Relaxed point defects in TmCuW2O8 (P2/c)

Each is one defect in a periodic cell, named by the atoms that it adds and removes. Nearby atoms may have rearranged, and its site needn't be the most stable one. Unless it was free, the lattice is the bulk crystal's, which may come from another functional.

One interstitial B atom (BCu8O64Tm8W16, charge +2, atomic moments summing to 1 μB), loosely relaxed in HSE06:
97
Lattice="0.5577 5.8457 9.8354 -0.5577 5.8457 -9.8354 -9.9564 5.8457 0.0703" pbc="T T T"
O -5.354 9.313 -8.606
B -8.668 11.838 -7.722
Tm -1.736 6.928 -7.377
Cu -9.404 9.855 -7.071
O -8.385 12.401 -6.443
O -0.893 5.149 -6.161
O -5.776 11.022 -6.188
O -2.999 9.26 -6.051
O -3.38 6.594 -6.022
O -0.594 8.119 -5.986
O -7.924 9.251 -5.951
O -5.571 8.133 -5.823
W -6.408 9.825 -5.045
W -1.52 3.992 -4.942
W -8.935 13.577 -4.903
W -3.986 7.693 -4.746
O -4.824 9.413 -3.959
O -2.424 8.165 -3.891
O -9.847 9.426 -3.859
O -7.072 10.895 -3.785
O -9.575 12.368 -3.763
O -2.191 5.069 -3.7
O -7.454 8.227 -3.714
O -4.693 6.571 -3.57
Cu -1.272 7.082 -2.533
Tm -3.956 4.77 -2.363
Cu -6.412 7.004 -2.366
Tm -8.742 10.679 -2.433
Tm -3.887 10.685 -2.44
Cu -6.321 13.089 -2.408
O -2.987 6.599 -1.369
O -8.017 12.511 -1.329
O -3.163 12.529 -1.271
O -8.145 6.574 -1.216
O -0.258 8.38 -1.2
O -0.473 4.989 -1.082
O -5.702 5.255 -1.102
O -0.698 11.013 -1.081
O -0.334 2.311 -1.019
O -5.239 8.212 -1.013
O -5.563 10.827 -1.028
O -2.838 3.647 -0.862
O -7.843 9.37 -0.874
O -2.884 9.433 -0.933
O -7.881 15.351 -0.899
W -3.686 7.708 -0.181
W -8.718 7.814 -0.102
W -8.718 13.661 -0.144
W -3.794 13.657 -0.045
W -6.204 4.047 0.139
W -1.301 9.845 0.135
W -1.235 3.973 0.155
W -6.197 9.769 0.255
O -2.124 8.139 0.934
O -2.199 2.295 0.981
O -7.114 8.118 1.011
O -7.181 14.069 0.979
O -4.256 6.54 1.063
O -4.502 12.521 1.118
O -9.389 12.563 1.095
O -9.734 15.177 1.12
O -9.727 9.157 1.212
O -1.847 5.134 1.348
O -4.754 9.184 1.255
O -1.97 10.961 1.35
O -9.173 6.532 1.378
O -6.91 10.95 1.38
O -7.048 5.365 1.492
Tm -5.758 7.115 2.43
Cu -3.561 4.583 2.461
Tm -1.055 6.958 2.473
Cu -8.568 10.417 2.514
Tm -6.161 12.875 2.513
Cu -3.602 10.469 2.579
O -0.255 5.096 3.596
O -5.313 11.012 3.672
O -7.349 9.165 3.761
O -2.73 6.65 3.878
O -2.443 9.301 3.909
O -7.781 12.477 3.923
O -4.93 8.186 4.036
O -0.012 8.178 3.981
W -0.954 3.908 4.732
W -5.922 9.809 4.824
W -3.371 7.763 5.11
W -8.399 13.566 5.195
O -9.233 9.275 5.818
O -6.863 8.082 5.89
O -4.347 9.45 5.915
O -1.556 4.94 6.058
O -1.884 8.275 6.088
O -6.73 10.768 6.077
O -4.105 6.645 6.3
O -9.143 12.427 6.338
Cu -0.875 7.079 7.44
Tm -8.458 10.554 7.454
O -4.685 8.501 8.768

One interstitial B atom (BCu8O64Tm8W16, charge +1), loosely relaxed in HSE06:
97
Lattice="0.5577 5.8457 9.8354 -0.5577 5.8457 -9.8354 -9.9564 5.8457 0.0703" pbc="T T T"
O -5.39 9.136 -8.612
Tm -1.653 6.944 -7.434
Cu -9.115 10.475 -7.378
O -0.818 5.091 -6.255
O -5.81 10.964 -6.156
O -3.36 6.598 -6.071
O -2.98 9.265 -6.072
O -7.925 9.243 -6.027
O -0.605 8.081 -5.887
O -8.294 12.476 -5.913
O -5.55 8.15 -5.831
W -1.465 3.927 -5.068
W -6.481 9.795 -4.985
W -3.951 7.727 -4.801
W -9.082 13.519 -4.723
O -9.829 9.386 -3.954
O -2.438 8.24 -3.878
O -4.865 9.406 -3.949
O -2.142 5.008 -3.839
O -7.461 8.241 -3.808
O -4.659 6.561 -3.663
O -7.168 10.881 -3.736
O -9.705 12.419 -3.517
Cu -6.435 6.907 -2.555
Tm -3.851 10.642 -2.454
Tm -3.677 5.05 -2.281
Cu -1.445 7.19 -2.343
Tm -8.841 10.504 -2.347
Cu -6.306 12.703 -2.288
O -8.109 6.523 -1.261
O -3.061 6.763 -1.257
O -0.22 8.409 -1.254
O -8.073 12.432 -1.315
O -3.098 12.433 -1.308
O -5.437 8.039 -1.211
O -0.307 2.356 -1.079
O -0.623 4.977 -1.112
O -0.727 10.97 -1.13
O -5.488 5.013 -1.042
O -5.544 10.794 -1.01
O -5.323 14.035 -1.019
O -2.916 3.542 -0.889
O -2.942 9.497 -0.873
O -7.801 15.289 -0.942
O -7.879 9.342 -0.842
W -8.756 13.626 -0.165
W -8.739 7.696 -0.08
W -3.808 13.525 -0.102
W -3.908 7.914 0.015
W -6.008 9.431 0.043
W -1.314 3.908 0.149
W -6.237 3.954 0.157
W -1.287 9.817 0.153
O -2.079 8.151 0.907
O -7.212 13.972 0.944
O -2.224 2.243 0.964
O -7.112 8.036 1.022
O -4.425 12.378 1.136
O -9.451 12.508 1.067
O -9.686 15.155 1.087
O -9.343 6.572 1.191
O -4.414 6.627 1.16
O -9.819 9.143 1.226
O -1.955 5.088 1.322
O -6.867 5.108 1.364
O -4.621 9.248 1.4
O -1.898 10.97 1.358
O -6.821 10.736 1.658
Cu -8.873 10.736 1.954
Cu -3.637 4.571 2.445
Tm -1.154 6.971 2.415
Tm -6.039 13.017 2.434
Cu -3.529 10.53 2.545
Tm -6.022 6.945 2.566
B -6.547 10.264 2.903
O -0.268 5.115 3.533
O -7.161 9.295 3.652
O -5.496 10.832 3.666
O -2.428 9.191 3.836
O -7.679 12.456 3.81
O -2.738 6.513 3.868
O 0 8.105 3.898
O -4.941 8.12 4.129
W -0.944 3.977 4.712
W -8.382 13.542 5.041
W -3.325 7.665 5.074
W -5.827 9.663 5.222
O -9.24 9.438 5.801
O -1.594 5.028 5.992
O -1.817 8.174 5.994
O -6.914 8.304 5.983
O -4.217 9.472 6.035
O -6.555 10.906 6.247
O -9.068 12.4 6.223
O -4.104 6.613 6.299
Cu -0.808 7.079 7.407
Tm -8.464 10.602 7.494

One interstitial B atom (BCu8O64Tm8W16, atomic moments summing to 1 μB), loosely relaxed in HSE06:
97
Lattice="0.5577 5.8457 9.8354 -0.5577 5.8457 -9.8354 -9.9564 5.8457 0.0703" pbc="T T T"
O -5.386 9.118 -8.597
Tm -1.618 6.954 -7.426
Cu -9.12 10.47 -7.366
O -0.803 5.108 -6.246
O -5.824 10.984 -6.152
O -3.328 6.659 -6.067
O -2.988 9.316 -6.05
O -7.941 9.276 -6.001
O -0.617 8.098 -5.855
O -8.33 12.506 -5.926
O -5.551 8.18 -5.82
W -1.462 3.938 -5.067
W -6.488 9.818 -4.974
W -3.945 7.753 -4.787
W -9.082 13.486 -4.657
O -9.826 9.382 -3.943
O -4.87 9.427 -3.935
O -2.14 5.018 -3.835
O -7.456 8.26 -3.795
O -2.451 8.274 -3.846
O -4.655 6.567 -3.676
O -7.174 10.905 -3.726
O -9.737 12.363 -3.479
Cu -6.453 6.895 -2.574
Tm -3.804 10.645 -2.468
Tm -3.748 4.972 -2.347
Cu -1.48 7.146 -2.317
Tm -8.842 10.5 -2.343
Cu -6.327 12.733 -2.309
O -8.119 6.511 -1.261
O -3.099 6.704 -1.28
O -8.073 12.412 -1.277
O -3.07 12.443 -1.323
O -5.458 7.999 -1.222
O -0.226 8.373 -1.233
O -0.315 2.349 -1.068
O -0.593 4.973 -1.074
O -5.527 10.768 -1.055
O -0.725 10.933 -1.124
O -5.501 4.993 -1.023
O -5.319 14.029 -1.016
O -2.909 3.55 -0.885
O -2.948 9.469 -0.876
O -7.815 15.271 -0.909
O -7.882 9.329 -0.848
W -8.741 7.685 -0.081
W -3.795 13.522 -0.113
W -8.764 13.603 -0.132
W -3.921 7.871 -0.013
W -6.004 9.423 0.012
W -6.242 3.94 0.183
W -1.316 3.913 0.168
W -1.297 9.796 0.165
O -2.091 8.121 0.892
O -2.225 2.242 0.972
O -7.116 8.033 1.007
O -7.204 13.953 0.969
O -4.406 12.36 1.1
O -9.468 12.507 1.11
O -9.698 15.144 1.106
O -9.335 6.551 1.187
O -4.441 6.61 1.156
O -1.96 5.09 1.34
O -9.832 9.114 1.252
O -6.871 5.094 1.383
O -4.628 9.217 1.368
O -1.899 10.962 1.364
O -6.811 10.751 1.578
Cu -8.859 10.727 1.889
Cu -3.653 4.604 2.449
Tm -5.977 13.004 2.436
Tm -1.199 6.991 2.462
Cu -3.501 10.495 2.548
Tm -6.037 6.974 2.578
B -6.473 10.315 2.816
O -0.257 5.137 3.539
O -5.414 10.891 3.525
O -7.136 9.371 3.569
O -2.385 9.209 3.802
O -7.641 12.482 3.81
O -2.788 6.596 3.884
O 0.016 8.108 3.908
O -4.981 8.128 4.122
W -0.927 3.989 4.707
W -8.367 13.545 5.043
W -3.372 7.736 5.138
W -5.906 9.698 5.136
O -9.232 9.423 5.819
O -1.545 5.046 6.005
O -6.948 8.23 6.015
O -1.809 8.203 6
O -4.164 9.437 5.986
O -9.048 12.393 6.222
O -4.1 6.603 6.321
O -6.566 10.891 6.262
Cu -0.788 7.096 7.38
Tm -8.452 10.582 7.501

One interstitial B atom (BCu8O64Tm8W16, charge -1, atomic moments summing to 2 μB), loosely relaxed in HSE06:
97
Lattice="0.5577 5.8457 9.8354 -0.5577 5.8457 -9.8354 -9.9564 5.8457 0.0703" pbc="T T T"
O -5.398 9.023 -8.565
Cu -9.116 10.338 -7.364
Tm -1.639 6.946 -7.303
O -0.812 5.113 -6.265
O -5.792 10.934 -6.247
O -7.978 9.302 -6.04
O -8.226 12.585 -5.99
O -3.327 6.655 -5.927
O -3.001 9.299 -5.93
O -5.587 8.132 -5.785
O -0.603 8.158 -5.796
W -1.515 3.969 -5.095
W -6.499 9.818 -5.033
W -3.992 7.76 -4.709
W -8.92 13.638 -4.725
O -9.85 9.424 -3.972
O -4.93 9.449 -3.927
O -2.085 5.104 -3.827
O -7.488 8.298 -3.82
O -7.161 10.931 -3.805
O -2.522 8.329 -3.704
O -9.597 12.453 -3.568
O -4.652 6.606 -3.529
Cu -6.402 7.117 -2.488
Cu -1.349 7.079 -2.48
Cu -6.396 12.916 -2.45
Tm -3.712 4.747 -2.423
Tm -8.879 10.636 -2.437
Tm -3.846 10.589 -2.428
O -0.533 2.329 -1.347
O -3.041 6.599 -1.317
O -8.055 12.414 -1.277
O -3.108 12.372 -1.271
O -5.539 4.935 -1.216
O -0.605 5.025 -1.179
O -5.245 8.224 -1.066
O -0.362 8.215 -1.065
O -0.636 10.884 -1.102
O -7.94 6.512 -0.959
O -5.53 10.851 -1.025
O -5.283 13.963 -1.023
O -2.896 9.418 -0.867
O -7.914 15.211 -0.949
O -2.989 3.516 -0.836
O -7.874 9.441 -0.831
W -3.725 7.703 -0.105
W -8.777 13.574 -0.112
W -6.142 3.769 -0.017
W -1.135 3.782 0.032
W -9.146 8.107 0.033
W -3.714 13.507 -0.037
W -6.226 9.728 0.137
W -1.267 9.811 0.178
B -7.332 6.476 0.272
O -7.108 7.758 0.88
O -2.145 2.197 0.992
O -6.919 5.407 1.029
O -2.166 8.121 0.991
O -7.215 14.002 0.991
O -4.352 6.53 1.088
O -9.695 15.161 1.137
O -9.492 6.71 1.197
O -4.83 9.096 1.228
O -4.354 12.322 1.17
O -9.382 12.497 1.177
O -1.909 5.025 1.318
O -9.638 9.45 1.408
O -6.84 10.87 1.359
O -1.934 10.942 1.377
Cu -3.54 4.469 2.293
Tm -1.197 6.693 2.377
Cu -3.659 10.445 2.447
Tm -6.012 12.908 2.432
Tm -5.876 6.959 2.57
Cu -8.501 10.636 2.604
O -0.268 5.134 3.72
O -5.266 11.033 3.678
O -7.742 12.518 3.774
O -2.822 6.727 3.867
O -7.441 9.383 3.935
O -2.512 9.366 3.873
O -0.106 8.109 3.951
O -5.046 8.213 4.079
W -0.951 3.969 4.869
W -5.936 9.908 4.881
W -8.432 13.596 5.033
W -3.453 7.8 5.135
O -4.343 9.485 5.947
O -9.303 9.435 6.005
O -1.592 5.124 6.109
O -6.886 8.321 6.091
O -1.959 8.343 6.078
O -6.602 11.006 6.123
O -9.038 12.442 6.242
O -4.125 6.614 6.293
Cu -0.916 6.922 7.226
Tm -8.29 10.699 7.503

One interstitial N atom (Cu8NO64Tm8W16, charge -3), loosely relaxed in r2SCAN:
97
Lattice="0.5577 5.8457 9.8354 -0.5577 5.8457 -9.8354 -9.9564 5.8457 0.0703" pbc="T T T"
O -5.275 9.26 -8.661
Tm -1.399 6.861 -7.402
Cu -8.963 10.738 -6.776
N -9.153 12.641 -6.634
O -0.977 4.972 -6.251
O -5.837 10.907 -6.199
O -3.235 6.718 -6.05
O -8.037 9.212 -6.026
O -0.908 8.286 -5.871
O -3.182 9.466 -5.906
O -5.599 8.101 -5.847
W -1.58 3.874 -4.984
W -6.538 9.753 -4.997
O -7.373 12.755 -4.99
W -8.988 13.543 -5.011
W -3.952 7.785 -4.812
O -7.456 8.143 -3.854
O -9.851 9.366 -3.93
O -4.966 9.401 -3.916
O -2.141 5.042 -3.726
O -2.553 8.375 -3.723
O -7.204 10.733 -3.67
O -9.726 12.48 -3.656
O -4.617 6.611 -3.598
Cu -1.388 7.172 -2.564
Cu -6.461 13.089 -2.583
Cu -6.287 7.038 -2.527
Tm -3.887 10.607 -2.472
Tm -9.007 10.744 -2.451
Tm -3.866 4.813 -2.399
O -7.966 6.61 -1.44
O -0.29 2.477 -1.255
O -3.102 6.603 -1.276
O -3.023 12.415 -1.32
O -8.003 12.495 -1.346
O -0.512 10.738 -1.186
O -5.619 4.971 -1.094
O -0.663 5.097 -1.076
O -0.336 8.109 -1.106
O -5.317 8.244 -1.125
O -5.554 10.933 -1.086
O -7.862 9.496 -0.992
O -5.271 14.024 -1.047
O -2.885 3.555 -0.915
O -2.888 9.403 -0.948
O -7.913 15.265 -0.78
W -8.72 7.731 -0.266
W -3.855 7.721 -0.069
W -8.757 13.54 -0.075
W -3.741 13.543 -0.11
W -1.271 9.749 0.096
W -6.269 9.808 0.116
W -6.251 3.911 0.231
W -1.261 3.934 0.168
O -9.521 6.547 0.765
O -7.18 8.102 0.903
O -2.116 2.242 0.957
O -2.248 8.096 0.96
O -7.128 13.915 1.021
O -4.742 9.318 1.082
O -9.355 12.339 1.146
O -4.56 6.653 1.176
O -9.698 9.255 1.151
O -4.384 12.428 1.152
O -9.821 14.945 1.214
O -6.946 10.929 1.35
O -1.954 10.912 1.283
O -6.879 5.098 1.392
O -1.985 5.083 1.359
Tm -1.074 6.985 2.396
Cu -3.647 4.688 2.486
Cu -8.585 10.5 2.508
Cu -3.615 10.481 2.459
Tm -6.069 12.718 2.517
Tm -6.339 6.928 2.679
O -0.299 5.186 3.551
O -5.244 10.942 3.603
O -2.788 6.616 3.778
O -2.527 9.274 3.812
O -7.839 12.419 3.771
O -4.983 8.24 3.932
O -7.449 9.315 3.863
O -0.114 8.071 3.987
W -1.003 4.066 4.782
W -5.964 9.878 4.945
W -3.49 7.743 4.987
W -8.437 13.504 5.084
O -9.38 9.44 5.861
O -4.32 9.49 5.905
O -1.968 8.226 6.023
O -6.532 11.28 5.951
O -1.63 5.194 6.094
O -4.223 6.64 6.228
O -6.925 8.836 6.349
O -9.13 12.369 6.288
Cu -0.832 6.96 7.329
Tm -8.125 10.47 7.294

One interstitial N atom (Cu8NO64Tm8W16, charge -1), loosely relaxed in r2SCAN:
97
Lattice="0.5577 5.8457 9.8354 -0.5577 5.8457 -9.8354 -9.9564 5.8457 0.0703" pbc="T T T"
Tm -1.632 6.966 -7.403
Cu -9.078 10.64 -7.388
O -0.865 5.108 -6.257
O -5.75 10.916 -6.178
O -3.338 6.601 -6.018
O -3 9.247 -6.033
O -8.003 9.292 -6.001
O -5.597 8.109 -5.826
O -0.591 8.079 -5.829
O -8.226 12.423 -5.85
W -1.533 3.952 -5.071
W -6.501 9.792 -4.991
W -3.981 7.72 -4.761
W -8.96 13.547 -4.663
O -9.865 9.429 -3.947
O -4.879 9.409 -3.93
O -2.178 5.054 -3.796
O -7.463 8.217 -3.757
O -2.469 8.226 -3.788
O -7.18 10.863 -3.719
O -4.71 6.597 -3.555
O -9.671 12.408 -3.471
Tm -3.882 4.759 -2.452
Cu -1.38 7.031 -2.437
Cu -6.368 7.053 -2.377
Tm -3.817 10.622 -2.436
Cu -6.35 12.867 -2.401
Tm -8.889 10.501 -2.334
O -3.037 6.574 -1.318
O -0.744 10.775 -1.329
O -7.986 12.408 -1.273
O -2.996 12.475 -1.329
O -0.211 2.619 -1.198
O -8.014 6.625 -1.244
O -5.571 5.112 -1.112
O -0.569 5.223 -1.062
O -0.264 8.194 -1.106
O -5.524 10.909 -1.083
O -2.803 3.599 -0.972
O -5.252 8.212 -1.05
O -2.88 9.377 -0.93
O -7.813 15.269 -0.914
O -7.768 9.394 -0.843
W -3.725 7.72 -0.113
W -8.697 13.577 -0.101
W -3.725 13.585 -0.1
W -8.675 7.759 0.02
W -6.164 3.938 0.129
W -1.209 3.967 0.07
W -1.238 9.814 0.126
W -6.16 9.818 0.208
O -0.104 0.613 0.517
O -2.08 8.117 0.939
O -2.177 2.313 0.957
O -7.013 8.153 1.042
O -7.07 13.97 0.969
O -4.639 3.435 1.111
O -4.426 12.453 1.105
O -9.644 15.227 1.113
O -4.33 6.63 1.194
O -9.697 9.229 1.202
O -4.65 9.312 1.156
O -9.33 12.516 1.209
O -2.022 10.897 1.334
O -6.744 5.048 1.401
O -1.907 5.058 1.35
O -6.913 10.948 1.399
N -8.943 6.571 1.54
Cu -3.557 4.603 2.479
Tm -6.063 6.897 2.523
Tm -1.11 6.881 2.453
Cu -8.553 10.431 2.509
Cu -3.592 10.494 2.515
Tm -6.095 12.787 2.502
O -0.226 5.061 3.565
O -5.239 10.935 3.614
O -2.784 6.6 3.84
O -2.492 9.273 3.818
O -0.076 8.113 3.943
O -7.45 9.266 3.861
O -7.77 12.447 3.862
O -5.042 8.108 4.011
W -0.934 3.933 4.779
W -5.951 9.797 4.82
W -3.435 7.72 5.089
W -8.422 13.583 5.098
O -9.296 9.425 5.946
O -4.335 9.414 5.887
O -1.633 5.069 5.975
O -1.926 8.228 6.049
O -6.894 8.257 6.119
O -6.603 10.927 6.06
O -4.159 6.588 6.292
O -9.149 12.475 6.318
Cu -0.771 7.129 7.45
Tm -8.289 10.669 7.452
O -4.655 8.287 8.711

One interstitial N atom (Cu8NO64Tm8W16, charge +1), loosely relaxed in r2SCAN:
97
Lattice="0.5577 5.8457 9.8354 -0.5577 5.8457 -9.8354 -9.9564 5.8457 0.0703" pbc="T T T"
O -5.396 9.13 -8.584
Tm -1.589 6.955 -7.41
Cu -9.117 10.515 -7.375
O -0.788 5.1 -6.278
O -5.777 10.965 -6.197
O -3.268 6.675 -5.969
O -7.937 9.286 -6.028
O -3.056 9.355 -5.969
O -8.31 12.505 -5.98
O -0.633 8.142 -5.854
O -5.531 8.179 -5.76
W -1.506 3.974 -5.075
W -6.482 9.85 -4.972
W -3.957 7.755 -4.722
W -8.984 13.576 -4.707
O -9.858 9.418 -3.934
O -4.9 9.455 -3.884
O -2.139 5.096 -3.814
O -7.451 8.27 -3.781
O -7.182 10.981 -3.769
O -2.467 8.324 -3.742
O -4.672 6.61 -3.528
O -9.697 12.438 -3.514
Cu -6.386 6.998 -2.498
Cu -1.382 7.065 -2.481
Tm -3.817 4.76 -2.447
Tm -8.838 10.571 -2.389
Tm -3.854 10.648 -2.429
Cu -6.414 12.901 -2.426
O -8.009 6.496 -1.333
O -2.995 6.587 -1.32
O -8.045 12.433 -1.279
O -3.053 12.437 -1.319
O -0.322 8.267 -1.165
O -5.68 10.775 -1.198
O -0.646 10.916 -1.162
O -0.367 2.249 -1.079
O -0.564 4.944 -1.062
O -5.5 5.017 -1.046
O -5.317 8.123 -1.034
O -7.884 9.204 -1.009
O -5.319 14.028 -1.032
O -2.905 3.544 -0.878
O -2.923 9.403 -0.903
O -7.839 15.27 -0.917
W -8.762 7.592 -0.123
W -3.73 7.671 -0.086
W -3.79 13.52 -0.089
W -8.792 13.58 -0.098
W -6.222 9.617 0.077
W -1.279 9.822 0.119
W -6.259 3.929 0.156
W -1.293 3.871 0.177
O -2.23 2.235 1.011
O -7.175 7.973 0.969
O -2.154 8.111 0.963
O -7.231 13.979 0.992
O -9.356 6.433 1.14
O -9.509 12.503 1.121
O -9.713 15.169 1.129
O -4.338 6.514 1.152
O -4.78 9.156 1.186
N -7.615 10.565 1.16
O -4.36 12.376 1.167
O -9.813 9.054 1.258
O -1.971 10.941 1.344
O -6.472 11.211 1.329
O -1.946 5.039 1.379
O -6.896 5.081 1.378
Cu -3.643 10.519 2.425
Cu -3.621 4.62 2.47
Tm -6.043 6.933 2.493
Tm -1.151 6.931 2.494
Tm -5.999 13.075 2.497
Cu -8.678 10.229 2.6
O -0.247 5.098 3.586
O -5.219 11.024 3.635
O -2.474 9.307 3.812
O -7.703 12.501 3.804
O -2.826 6.629 3.861
O -0.055 8.127 3.942
O -7.474 9.353 3.88
O -5.065 8.171 4.014
W -0.982 3.989 4.82
W -5.928 9.88 4.809
W -3.462 7.77 5.095
W -8.389 13.583 5.062
O -9.339 9.414 5.932
O -4.349 9.467 5.899
O -1.594 5.155 6.047
O -6.932 8.284 6.087
O -1.945 8.277 6.06
O -6.582 10.974 6.078
O -4.182 6.647 6.303
O -9.097 12.436 6.252
Cu -0.82 7.032 7.321
Tm -8.307 10.584 7.41

One interstitial N atom (Cu8NO64Tm8W16, charge -2, atomic moments summing to 0.9 μB), loosely relaxed in r2SCAN:
97
Lattice="0.5577 5.8457 9.8354 -0.5577 5.8457 -9.8354 -9.9564 5.8457 0.0703" pbc="T T T"
Tm -1.807 7.052 -7.302
Cu -9.108 10.604 -7.292
O -0.853 5.084 -6.251
O -5.804 10.898 -6.314
O -2.926 9.081 -6.142
O -3.46 6.468 -6.019
O -8.051 9.267 -6.03
O -8.216 12.436 -6.011
O -5.656 8.044 -5.902
O -0.548 8.065 -5.879
W -1.523 3.891 -5.09
W -6.513 9.759 -5.116
W -4.044 7.678 -4.781
W -8.908 13.506 -4.756
O -4.829 9.429 -4.137
O -2.482 8.1 -3.865
O -9.879 9.389 -3.924
O -2.214 4.993 -3.848
O -7.476 8.21 -3.788
O -7.141 10.838 -3.81
O -4.759 6.604 -3.548
O -9.662 12.395 -3.544
Tm -3.867 4.862 -2.444
Cu -1.35 7.126 -2.415
Tm -8.808 10.562 -2.398
Tm -3.996 10.559 -2.404
Cu -6.42 12.832 -2.296
Cu -6.26 7.339 -1.731
O -4.869 8.743 -1.582
O -3.034 6.659 -1.261
O -3.083 12.415 -1.315
O -0.616 5.107 -1.188
O -0.204 8.402 -1.184
O -0.595 11.09 -1.152
O -8.11 12.42 -1.228
O -0.313 2.43 -1.079
O -5.555 5.058 -1.078
O -8.049 6.601 -1.144
O -5.298 14.067 -1.055
O -2.892 3.569 -0.988
O -5.694 11.04 -1.021
O -7.805 9.333 -0.916
O -2.713 9.511 -0.948
O -7.774 15.251 -0.925
W -3.7 7.899 -0.102
W -3.773 13.562 -0.12
W -8.762 13.619 -0.046
W -1.282 3.975 0.052
N -5.626 7.556 0.105
W -8.795 7.753 0.075
W -6.13 9.683 0.139
W -6.21 3.946 0.17
W -1.174 9.966 0.164
O -2.174 2.297 0.915
O -1.975 8.315 0.915
O -7.131 13.951 1.005
O -4.689 3.465 1.123
O -4.523 9.547 1.106
O -9.569 15.315 1.109
O -9.528 6.607 1.242
O -9.774 9.328 1.173
O -4.401 12.485 1.169
O -9.536 12.597 1.2
O -1.948 5.061 1.322
O -7.468 8.27 1.319
O -6.907 5.112 1.357
O -6.921 10.812 1.384
O -1.934 11.06 1.369
O -3.803 6.86 1.523
Tm -5.905 6.936 2.301
Cu -3.573 4.603 2.449
Tm -1.412 6.942 2.455
Cu -8.581 10.383 2.498
Tm -6.163 12.618 2.454
Cu -3.577 10.571 2.558
O -0.293 5.057 3.585
O -5.264 10.898 3.667
O -2.449 9.137 3.769
O -0.086 8.054 3.947
O -7.478 9.287 3.944
O -7.792 12.403 3.88
O -2.816 6.449 4.029
O -5.036 8.092 4.022
W -0.938 3.884 4.777
W -5.95 9.759 4.881
W -8.433 13.532 5.118
W -3.474 7.677 5.16
O -9.312 9.377 5.928
O -4.316 9.408 5.943
O -1.691 4.914 6.026
O -6.873 8.168 6.111
O -1.924 8.17 6.067
O -6.618 10.861 6.128
O -9.148 12.412 6.329
O -4.236 6.59 6.363
Cu -0.836 7.005 7.446
Tm -8.325 10.58 7.469

One interstitial N atom (Cu8NO64Tm8W16, atomic moments summing to 0.8 μB), loosely relaxed in r2SCAN:
97
Lattice="0.5577 5.8457 9.8354 -0.5577 5.8457 -9.8354 -9.9564 5.8457 0.0703" pbc="T T T"
O -5.393 9.124 -8.582
Tm -1.582 6.964 -7.415
Cu -9.114 10.52 -7.377
O -0.791 5.106 -6.276
O -5.778 10.973 -6.205
O -3.266 6.678 -5.979
O -7.952 9.305 -6.023
O -3.051 9.347 -5.984
O -8.296 12.507 -5.98
O -0.63 8.139 -5.853
O -5.543 8.175 -5.77
W -1.508 3.976 -5.078
W -6.486 9.85 -4.987
W -3.961 7.755 -4.731
W -8.973 13.579 -4.705
O -9.858 9.421 -3.93
O -4.896 9.455 -3.901
O -2.141 5.095 -3.813
O -7.454 8.272 -3.78
O -7.174 10.977 -3.771
O -2.473 8.316 -3.745
O -4.674 6.607 -3.538
O -9.697 12.436 -3.519
Cu -6.383 6.998 -2.495
Cu -1.377 7.071 -2.472
Tm -3.811 4.775 -2.441
Tm -8.831 10.574 -2.388
Tm -3.866 10.636 -2.428
Cu -6.4 12.88 -2.412
O -8.011 6.483 -1.338
O -2.995 6.598 -1.32
O -8.059 12.438 -1.282
O -3.059 12.43 -1.324
O -0.312 8.292 -1.175
O -5.682 10.778 -1.208
O -0.653 10.927 -1.159
O -0.362 2.251 -1.087
O -0.562 4.936 -1.069
O -5.491 5.011 -1.042
O -5.312 8.123 -1.046
O -7.883 9.195 -1.019
O -5.329 14.013 -1.023
O -2.907 3.538 -0.882
O -2.925 9.41 -0.898
O -7.834 15.278 -0.91
W -8.76 7.583 -0.131
W -3.746 7.681 -0.088
W -3.79 13.516 -0.092
W -8.792 13.587 -0.098
W -6.241 9.644 0.089
W -1.28 9.826 0.124
W -6.255 3.931 0.166
W -1.287 3.861 0.175
O -2.227 2.232 1.004
O -7.175 7.964 0.951
O -2.157 8.121 0.965
O -7.237 13.989 1.003
O -9.357 6.423 1.135
N -7.629 10.563 1.135
O -9.518 12.502 1.107
O -9.719 15.167 1.14
O -4.333 6.512 1.156
O -4.798 9.143 1.193
O -4.326 12.372 1.182
O -9.829 9.028 1.266
O -1.964 10.948 1.349
O -6.45 11.242 1.299
O -1.94 5.035 1.374
O -6.884 5.092 1.381
Cu -3.638 10.529 2.428
Cu -3.62 4.624 2.463
Tm -1.15 6.93 2.486
Tm -6.035 6.962 2.485
Tm -5.999 13.042 2.484
Cu -8.695 10.243 2.604
O -0.263 5.121 3.597
O -5.213 11.018 3.66
O -2.479 9.316 3.816
O -7.699 12.512 3.81
O -2.822 6.636 3.855
O -0.058 8.129 3.941
O -7.46 9.338 3.895
O -5.06 8.167 4.028
W -0.981 3.986 4.812
W -5.928 9.872 4.826
W -3.456 7.768 5.102
W -8.391 13.585 5.069
O -9.336 9.417 5.925
O -4.342 9.458 5.92
O -1.604 5.137 6.048
O -6.933 8.274 6.112
O -1.933 8.272 6.059
O -6.591 10.965 6.096
O -4.172 6.636 6.304
O -9.102 12.432 6.251
Cu -0.835 7.024 7.323
Tm -8.319 10.575 7.418
